Relaxed structures: P-3m1 ZrTe2(0001) on P4/nmm Ta2Se(001)

5 cells of ZrTe2(0001) on 6 of Ta2Se(001), with [1-100] along [100]; the film is strained by +1.3% and −2.5% in the plane and +0.6% along its normal. The learned potential PET-MAD placed the film on the substrate, for up to three pairs of terminations. DFT then relaxed up to 6 Å on each side of the interface, with the rest of the substrate held and the rest of the film rigid, and the same atoms of each slab alone.

The interface (24 Se, 48 Ta, 20 Te and 10 Zr atoms), relaxed in r2SCAN+rVV10:
102
Lattice="-6.7328 0 0 -3.3664 -10.0992 0 0 0 44.8" pbc="T T F"
Se -6.736 -8.414 7.09
Se -3.369 -8.414 7.09
Se -6.736 -5.048 7.09
Se -3.369 -5.048 7.09
Se -6.736 -1.681 7.09
Se -3.369 -1.681 7.09
Ta -8.419 -6.736 8.298
Ta -5.053 -6.736 8.298
Ta -5.053 -3.37 8.298
Ta -1.686 -3.37 8.298
Ta -5.053 -0.003 8.298
Ta -1.686 -0.003 8.298
Ta -6.732 -8.415 9.901
Ta -3.365 -8.415 9.901
Ta -6.732 -5.049 9.901
Ta -3.365 -5.049 9.901
Ta -6.732 -1.683 9.901
Ta -3.366 -1.683 9.901
Ta -8.416 -6.733 11.42
Ta -5.05 -6.733 11.42
Ta -5.05 -3.366 11.42
Ta -1.683 -3.366 11.42
Ta -5.05 0 11.42
Ta -1.683 0 11.42
Ta -6.733 -8.416 13.047
Ta -3.366 -8.416 13.047
Ta -6.733 -5.05 13.047
Ta -3.366 -5.05 13.047
Ta -6.733 -1.683 13.047
Ta -3.366 -1.683 13.047
Se -8.416 -6.733 14.26
Se -5.05 -6.733 14.26
Se -5.05 -3.366 14.26
Se -1.683 -3.366 14.26
Se -5.05 0 14.26
Se -1.683 0 14.26
Se -6.733 -8.416 17.037
Se -3.366 -8.416 17.037
Se -6.733 -5.05 17.037
Se -3.366 -5.05 17.037
Se -6.733 -1.683 17.037
Se -3.366 -1.683 17.037
Ta -8.416 -6.733 18.25
Ta -5.05 -6.733 18.25
Ta -5.05 -3.366 18.25
Ta -1.683 -3.366 18.25
Ta -5.05 0 18.25
Ta -1.683 0 18.25
Ta -6.733 -8.416 19.877
Ta -3.366 -8.416 19.877
Ta -6.733 -5.05 19.877
Ta -3.366 -5.05 19.877
Ta -6.733 -1.683 19.877
Ta -3.366 -1.683 19.877
Ta -8.416 -6.733 21.397
Ta -5.051 -6.732 21.398
Ta -5.051 -3.366 21.397
Ta -1.684 -3.367 21.397
Ta -5.05 0 21.397
Ta -1.685 0 21.398
Ta -6.734 -8.416 23.021
Ta -3.369 -8.416 23.024
Ta -6.735 -5.053 23.022
Ta -3.368 -5.047 23.023
Ta -6.735 -1.685 23.023
Ta -3.368 -1.68 23.022
Se -8.418 -6.732 24.239
Se -5.051 -6.732 24.241
Se -5.051 -3.366 24.239
Se -1.685 -3.366 24.239
Se -5.051 0 24.238
Se -1.684 0 24.241
Te -6.702 -8.409 27.393
Te -3.335 -6.379 27.425
Te -6.701 -4.385 27.405
Te -3.336 -2.333 27.405
Te -6.701 -0.339 27.425
Zr -4.431 -8.406 29.198
Zr -7.791 -6.392 29.206
Zr -4.429 -4.36 29.201
Zr -1.062 -2.354 29.2
Zr -4.425 -0.323 29.206
Te -8.893 -8.405 30.971
Te -5.521 -6.385 30.97
Te -2.158 -4.365 30.97
Te -5.525 -2.345 30.971
Te -2.154 -0.326 30.969
Te -6.608 -8.409 34.16
Te -3.241 -6.389 34.16
Te -6.608 -4.37 34.16
Te -3.241 -2.35 34.16
Te -6.608 -0.33 34.16
Zr -4.346 -8.423 35.935
Zr -7.712 -6.404 35.935
Zr -4.346 -4.384 35.935
Zr -0.979 -2.364 35.935
Zr -4.346 -0.344 35.935
Te -8.809 -8.414 37.716
Te -5.442 -6.394 37.716
Te -2.076 -4.375 37.716
Te -5.442 -2.355 37.716
Te -2.076 -0.335 37.716

The strained slab of P-3m1 ZrTe2(0001) alone (20 Te and 10 Zr atoms), relaxed in r2SCAN+rVV10:
30
Lattice="-6.7328 0 0 -3.3664 -10.0992 0 0 0 24" pbc="T T F"
Te -6.713 -8.406 6.814
Te -3.346 -6.387 6.815
Te -6.713 -4.368 6.814
Te -3.346 -2.346 6.813
Te -6.712 -0.326 6.814
Zr -4.439 -8.412 8.595
Zr -7.805 -6.392 8.596
Zr -4.438 -4.372 8.594
Zr -1.071 -2.352 8.592
Zr -4.437 -0.333 8.593
Te -8.909 -8.406 10.371
Te -5.542 -6.386 10.371
Te -2.177 -4.364 10.37
Te -5.544 -2.346 10.369
Te -2.177 -0.327 10.37
Te -6.622 -8.4 13.631
Te -3.256 -6.38 13.631
Te -6.622 -4.361 13.631
Te -3.256 -2.341 13.631
Te -6.622 -0.321 13.631
Zr -4.36 -8.414 15.405
Zr -7.727 -6.395 15.405
Zr -4.36 -4.375 15.405
Zr -0.994 -2.355 15.405
Zr -4.36 -0.335 15.405
Te -8.824 -8.405 17.187
Te -5.457 -6.386 17.187
Te -2.091 -4.366 17.187
Te -5.457 -2.346 17.187
Te -2.091 -0.326 17.187
